Relaxed point defects in Sc6Hf2N7 (P-3m1)

Each is one defect in a periodic cell, named by the atoms that it adds and removes. Nearby atoms may have rearranged, and its site needn't be the most stable one. Unless it was free, the lattice is the bulk crystal's, which may come from another functional.

O in place of one N atom (Hf14N48OSc42), relaxed in PBEsol:
105
Lattice="6.3336 5.4851 0 1.5834 -8.2276 0 -9.5004 -16.4552 -20.6023" pbc="T T T"
Sc -6.334 -20.112 -19.314
Sc -7.889 -17.386 -19.291
Sc -4.742 -17.369 -19.314
Sc -1.583 -17.337 -19.291
Sc -6.338 -14.634 -19.314
Sc -3.172 -14.62 -19.314
Sc -4.779 -11.9 -19.291
N -6.344 -18.281 -18.038
N -3.161 -18.288 -18.045
N -1.581 -15.551 -18.038
N -7.924 -15.544 -18.045
N -4.751 -15.541 -18.03
N -6.328 -12.791 -18.038
N -3.167 -12.791 -18.045
Sc -4.753 -19.197 -16.739
Sc -6.332 -16.454 -16.74
Sc -3.171 -16.453 -16.74
Sc -4.752 -13.716 -16.74
Sc -1.585 -13.714 -16.739
Sc -3.168 -10.97 -16.746
Sc -1.583 -8.227 -16.739
N -4.751 -17.37 -15.453
N -6.335 -14.626 -15.453
N -3.167 -14.627 -15.453
N -0.001 -14.627 -15.454
N -4.752 -11.884 -15.45
N -1.585 -11.885 -15.45
N -3.167 -9.141 -15.45
Sc -4.752 -15.541 -14.196
Sc -1.585 -15.542 -14.198
Sc -3.169 -12.798 -14.199
Sc -0.002 -12.798 -14.198
Sc -4.751 -10.056 -14.199
Sc -1.585 -10.057 -14.199
Sc -0.001 -7.313 -14.198
N -3.168 -16.455 -12.837
N -4.752 -13.713 -12.837
N -1.585 -13.713 -12.836
N -3.168 -10.97 -12.835
N -0.001 -10.97 -12.837
N -1.585 -8.227 -12.836
N -0.002 -5.485 -12.835
Hf -3.169 -14.626 -11.606
Hf -4.752 -11.884 -11.606
Hf -1.586 -11.884 -11.606
Hf 1.582 -11.884 -11.606
Hf -3.169 -9.142 -11.606
Hf -0.002 -9.142 -11.606
Hf -1.586 -6.399 -11.606
Hf 0.002 -12.798 -8.996
Hf -1.581 -10.056 -8.996
Hf 1.586 -10.056 -8.996
Hf -3.165 -7.314 -8.996
Hf 0.002 -7.314 -8.996
Hf 3.169 -7.314 -8.997
Hf 1.586 -4.571 -8.997
N -1.581 -13.712 -7.767
N 0.002 -10.97 -7.767
N -1.582 -8.227 -7.766
N 1.585 -8.227 -7.767
N 0.001 -5.485 -7.767
N 3.169 -5.485 -7.766
N 1.585 -2.743 -7.765
Sc -1.583 -11.884 -6.405
Sc 0.002 -9.141 -6.403
Sc 3.168 -9.142 -6.403
Sc -1.581 -6.399 -6.404
Sc 1.586 -6.4 -6.403
Sc 0.002 -3.656 -6.404
Sc 3.168 -3.656 -6.406
N 1.584 -10.056 -5.152
N 0.001 -7.312 -5.152
N 3.169 -7.314 -5.152
N -1.582 -4.571 -5.148
N 1.584 -4.571 -5.149
N 4.752 -4.571 -5.149
N 3.168 -1.827 -5.149
Sc 0 -10.971 -3.864
Sc 1.585 -8.227 -3.856
Sc 0.001 -5.483 -3.864
Sc 3.168 -5.481 -3.862
Sc 1.587 -2.744 -3.862
Sc 4.748 -2.744 -3.862
Sc 3.169 -0.001 -3.864
N 1.583 -6.407 -2.558
N 4.744 -6.407 -2.564
N 3.167 -3.657 -2.572
N 6.341 -3.654 -2.558
N -0.002 -3.647 -2.564
N 1.578 -0.91 -2.558
N 4.761 -0.916 -2.564
Sc 3.196 -7.297 -1.311
Sc 1.589 -4.578 -1.289
Sc 4.754 -4.563 -1.289
Sc 0 -1.861 -1.311
Sc 3.159 -1.829 -1.289
Sc 6.306 -1.811 -1.311
Sc 4.751 0.914 -1.289
N 3.156 -5.496 0
N 1.579 -2.727 0
N 4.765 -2.747 0.001
O 0 0 0
N 3.152 0.004 -0.001
N 6.338 -0.015 0
N 4.761 2.754 0
